Relaxed structures: P63/mmc Nd(0001) on I4/mcm Ta2Ni(110)

7 cells of Nd(0001) on 4 of Ta2Ni(110), with [1-540] along [001]; the film is strained by +3.1% and −1.0% in the plane and −1.5% along its normal. The learned potential PET-MAD placed the film on the substrate, for up to three pairs of terminations. DFT then relaxed up to 6 Å on each side of the interface, with the rest of the substrate held and the rest of the film rigid, and the same atoms of each slab alone.

The interface (Nd28Ni24Ta48), relaxed in r2SCAN+rVV10:
100
Lattice="9.6627 0 0 4.8313 8.721 0 0 0 35.84" pbc="T T F"
Ta 2.413 2.184 6.734
Ta 7.244 2.184 6.734
Ta 4.829 6.545 6.734
Ta 9.66 6.545 6.734
Ni 1.205 0.002 7.19
Ni 3.621 0.003 7.189
Ni 6.036 0.002 7.19
Ni 8.452 0.003 7.189
Ni 3.621 4.362 7.19
Ni 6.037 4.363 7.189
Ni 8.452 4.362 7.19
Ni 10.868 4.363 7.189
Ta 4.829 2.182 8.068
Ta 9.661 2.182 8.068
Ta 7.245 6.543 8.068
Ta 12.076 6.543 8.068
Ta 2.414 0.795 9.399
Ta 7.245 0.795 9.399
Ta 2.411 3.567 9.401
Ta 7.242 3.567 9.401
Ta 4.829 5.156 9.399
Ta 9.661 5.156 9.399
Ta 4.827 7.928 9.401
Ta 9.658 7.928 9.401
Ta 4.832 2.181 10.777
Ta 9.663 2.181 10.777
Ta 7.247 6.542 10.777
Ta 12.079 6.542 10.777
Ni 1.208 0 11.547
Ni 3.623 0 11.547
Ni 6.039 0 11.547
Ni 8.455 0 11.547
Ni 3.624 4.36 11.547
Ni 6.039 4.36 11.547
Ni 8.455 4.36 11.547
Ni 10.871 4.36 11.547
Ta 2.416 2.18 12.341
Ta 7.247 2.18 12.341
Ta 4.831 6.541 12.341
Ta 9.663 6.541 12.341
Ta 4.826 0.799 13.71
Ta 9.66 0.798 13.717
Ta 4.835 3.563 13.711
Ta 9.665 3.563 13.717
Ta 7.246 5.159 13.719
Ta 12.076 5.153 13.712
Ta 7.248 7.925 13.72
Ta 12.085 7.921 13.709
Ta 2.418 2.169 15.14
Ta 7.252 2.192 15.136
Ta 4.834 6.544 15.137
Ta 9.655 6.536 15.136
Ni 6.04 0.005 15.853
Ni 8.456 0.014 15.885
Ni 10.868 4.339 15.88
Ni 3.624 4.354 15.869
Ni 6.046 4.379 15.879
Ni 8.456 4.364 15.9
Ni 6.038 8.719 15.896
Ni 8.453 8.708 15.893
Ta 4.85 2.188 16.828
Ta 12.061 6.525 16.802
Ta 9.675 2.163 16.892
Ta 7.232 6.566 16.913
Ta 2.481 0.747 18.008
Ta 7.202 0.828 17.972
Ta 2.437 3.557 17.984
Ta 7.236 3.573 17.98
Ta 4.809 5.155 17.966
Ta 9.698 5.165 17.972
Ta 9.729 7.906 17.967
Ta 4.747 7.961 17.995
Nd 4.851 2.765 20.125
Nd 12.085 6.077 20.1
Nd 10.617 1.839 20.223
Nd 6.21 6.851 20.253
Nd 8.535 4.362 20.702
Nd 9.102 8.125 20.84
Nd 7.666 0.723 20.875
Nd 2.722 3.684 23.137
Nd 6.216 4.958 23.316
Nd 2.147 0.059 23.439
Nd 5.582 1.266 23.522
Nd 9.788 6.236 23.511
Nd 13.267 7.399 23.453
Nd 8.987 2.463 23.58
Nd 9.724 0.431 26.416
Nd 3.512 1.677 26.416
Nd 6.963 2.922 26.416
Nd 10.414 4.168 26.416
Nd 4.203 5.414 26.416
Nd 7.654 6.66 26.416
Nd 11.105 7.906 26.416
Nd 2.052 0.026 29.193
Nd 5.503 1.272 29.193
Nd 8.954 2.518 29.193
Nd 2.743 3.763 29.193
Nd 6.194 5.009 29.193
Nd 9.644 6.255 29.193
Nd 13.095 7.501 29.193

The strained slab of P63/mmc Nd(0001) alone (Nd28), relaxed in r2SCAN+rVV10:
28
Lattice="9.6627 0 0 4.8313 8.721 0 0 0 22.4" pbc="T T F"
Nd 9.473 0.888 6.996
Nd 3.258 2.131 7.012
Nd 6.704 3.375 7.01
Nd 10.161 4.621 7.009
Nd 3.951 5.875 7
Nd 7.392 7.116 7.001
Nd 10.858 8.36 7.009
Nd 3.941 0.125 9.806
Nd 7.392 1.373 9.802
Nd 10.845 2.618 9.802
Nd 4.633 3.865 9.804
Nd 8.085 5.109 9.802
Nd 11.534 6.357 9.801
Nd 5.319 7.605 9.797
Nd 9.841 0.832 12.76
Nd 3.629 2.077 12.76
Nd 7.08 3.323 12.76
Nd 10.531 4.569 12.76
Nd 4.319 5.815 12.76
Nd 7.77 7.061 12.76
Nd 11.221 8.307 12.76
Nd 2.169 0.427 15.537
Nd 5.62 1.672 15.537
Nd 9.071 2.918 15.537
Nd 2.859 4.164 15.537
Nd 6.31 5.41 15.537
Nd 9.761 6.656 15.537
Nd 13.212 7.902 15.537

The interface (Nd28Ni24Ta48), relaxed in r2SCAN+rVV10:
100
Lattice="9.6627 0 0 4.8313 8.721 0 0 0 35.84" pbc="T T F"
Ta 4.834 2.179 6.597
Ta 9.666 2.179 6.597
Ta 7.25 6.54 6.597
Ta 12.081 6.54 6.597
Ta 2.42 0.768 7.728
Ta 7.251 0.768 7.728
Ta 2.418 3.586 7.73
Ta 7.249 3.586 7.73
Ta 4.835 5.128 7.728
Ta 9.666 5.128 7.728
Ta 4.834 7.947 7.73
Ta 9.665 7.947 7.73
Ta 4.83 2.18 9.143
Ta 9.661 2.18 9.143
Ta 7.246 6.54 9.143
Ta 12.077 6.54 9.143
Ni 1.211 0 9.889
Ni 6.042 0 9.889
Ni 3.627 4.361 9.889
Ni 6.041 4.358 9.888
Ni 8.458 4.361 9.889
Ni 10.873 4.358 9.888
Ni 8.457 8.719 9.888
Ni 13.288 8.719 9.888
Ta 2.416 2.181 10.723
Ta 7.248 2.181 10.723
Ta 4.832 6.541 10.723
Ta 9.663 6.541 10.723
Ta 4.831 0.794 12.073
Ta 9.663 0.794 12.073
Ta 4.831 3.567 12.073
Ta 9.663 3.567 12.073
Ta 7.247 5.154 12.073
Ta 12.078 5.154 12.073
Ta 7.247 7.927 12.073
Ta 12.078 7.927 12.073
Ta 2.416 2.18 13.46
Ta 7.247 2.18 13.46
Ta 4.831 6.541 13.46
Ta 9.663 6.541 13.46
Ni 1.209 0.003 14.249
Ni 8.458 4.362 14.24
Ni 13.277 8.719 14.248
Ni 3.633 0.001 14.26
Ni 3.623 4.362 14.264
Ni 6.024 4.36 14.251
Ni 10.883 4.363 14.251
Ni 10.869 8.716 14.259
Ta 9.669 2.183 15.032
Ta 7.25 6.539 14.996
Ta 4.821 2.175 15.05
Ta 12.081 6.542 15.087
Ta 2.411 0.757 16.418
Ta 7.228 0.78 16.43
Ta 7.236 3.584 16.367
Ta 4.812 5.149 16.45
Ta 9.694 5.16 16.397
Ta 4.811 7.921 16.397
Ta 2.429 3.573 16.453
Ta 9.687 7.931 16.458
Ta 7.249 6.561 17.646
Ta 9.638 2.213 17.656
Ta 4.802 2.17 17.803
Ta 12.138 6.542 17.857
Ni 8.443 4.557 18.494
Ni 3.592 0.102 18.634
Ni 8.514 0.119 18.566
Ni 6.069 4.181 18.592
Ni 10.807 4.377 18.596
Ni 6 8.476 18.585
Ni 6.102 0.187 18.684
Ni 3.598 4.208 18.69
Nd 9.332 6.828 20.043
Nd 1.76 1.684 20.113
Nd 5.372 6.162 20.147
Nd 8.04 2.932 20.316
Nd 4.851 2.164 20.923
Nd 11.852 4.837 20.992
Nd 12.584 8.386 20.999
Nd 6.991 7.981 23.268
Nd 6.289 4.167 23.476
Nd 9.064 1.697 23.622
Nd 9.651 5.411 23.622
Nd 5.575 0.313 23.696
Nd 2.798 2.856 23.712
Nd 13.286 6.576 23.688
Nd 1.487 1.144 26.52
Nd 4.938 2.39 26.52
Nd 8.389 3.636 26.52
Nd 11.84 4.881 26.52
Nd 5.629 6.127 26.52
Nd 9.08 7.373 26.52
Nd 12.53 8.619 26.52
Nd 3.478 0.739 29.297
Nd 6.929 1.985 29.297
Nd 10.38 3.231 29.297
Nd 4.168 4.476 29.297
Nd 7.62 5.722 29.297
Nd 11.07 6.968 29.297
Nd 4.859 8.214 29.297

The interface (Nd28Ni24Ta48), relaxed in r2SCAN+rVV10:
100
Lattice="9.6627 0 0 4.8313 8.721 0 0 0 35.84" pbc="T T F"
Ta 2.418 0.849 6.938
Ta 7.249 0.849 6.938
Ta 2.416 3.518 6.938
Ta 7.247 3.518 6.938
Ta 4.833 5.21 6.938
Ta 9.665 5.21 6.938
Ta 4.832 7.878 6.938
Ta 9.663 7.878 6.938
Ta 4.832 2.183 7.953
Ta 9.663 2.183 7.953
Ta 7.247 6.543 7.953
Ta 12.079 6.543 7.953
Ni 1.209 0.001 8.981
Ni 6.04 0.001 8.981
Ni 3.625 4.361 8.981
Ni 6.04 4.36 8.981
Ni 8.456 4.361 8.981
Ni 10.871 4.36 8.981
Ni 8.455 8.72 8.981
Ni 13.287 8.72 8.981
Ta 2.414 2.181 9.7
Ta 7.245 2.181 9.7
Ta 4.829 6.541 9.7
Ta 9.661 6.541 9.7
Ta 4.832 0.805 11.132
Ta 9.663 0.805 11.132
Ta 4.83 3.561 11.134
Ta 9.662 3.561 11.134
Ta 7.248 5.166 11.132
Ta 12.079 5.166 11.132
Ta 7.246 7.921 11.134
Ta 12.078 7.921 11.134
Ta 2.416 2.18 12.481
Ta 7.247 2.18 12.481
Ta 4.831 6.541 12.481
Ta 9.663 6.541 12.481
Ni 1.208 0 13.275
Ni 3.624 0 13.275
Ni 6.039 0 13.275
Ni 8.455 0 13.275
Ni 3.624 4.36 13.275
Ni 6.039 4.36 13.275
Ni 8.455 4.36 13.275
Ni 10.871 4.36 13.275
Ta 4.831 2.171 14.08
Ta 9.665 2.171 14.071
Ta 7.253 6.55 14.074
Ta 12.072 6.551 14.067
Ta 2.416 3.551 15.45
Ta 7.255 3.56 15.437
Ta 4.829 5.15 15.444
Ta 4.836 7.925 15.444
Ta 2.409 0.777 15.5
Ta 7.229 0.786 15.468
Ta 9.667 5.158 15.457
Ta 9.656 7.934 15.507
Ta 4.809 2.142 16.799
Ta 9.703 2.17 16.816
Ta 7.268 6.57 16.817
Ta 12.064 6.572 16.796
Ni 8.482 0.054 17.699
Ni 3.628 4.362 17.667
Ni 6.025 4.368 17.688
Ni 8.439 4.396 17.674
Ni 10.863 4.353 17.701
Ni 6.053 8.682 17.729
Ni 6.016 0.023 17.817
Ni 8.439 8.706 17.882
Ta 7.272 2.23 18.124
Ta 4.758 6.559 18.144
Ta 2.44 2.249 18.233
Ta 9.716 6.466 18.251
Nd 4.983 2.583 20.062
Nd 12.242 5.16 20.231
Nd 6.698 5.887 20.171
Nd 9.23 3.623 20.27
Nd 12.375 8.486 20.294
Nd 1.15 0.654 20.464
Nd 9.158 7.987 20.726
Nd 3.078 2.714 23.064
Nd 4.057 6.571 23.145
Nd 6.675 3.991 23.207
Nd 10.167 5.363 23.229
Nd 5.938 0.343 23.448
Nd 9.332 1.553 23.507
Nd 7.304 7.762 23.52
Nd 3.682 0.838 26.279
Nd 7.133 2.084 26.279
Nd 10.584 3.33 26.279
Nd 4.372 4.576 26.279
Nd 7.823 5.822 26.279
Nd 11.274 7.068 26.279
Nd 5.062 8.314 26.279
Nd 5.673 0.433 29.056
Nd 9.124 1.679 29.056
Nd 2.912 2.925 29.056
Nd 6.363 4.171 29.056
Nd 9.814 5.417 29.056
Nd 13.265 6.663 29.056
Nd 7.053 7.909 29.056
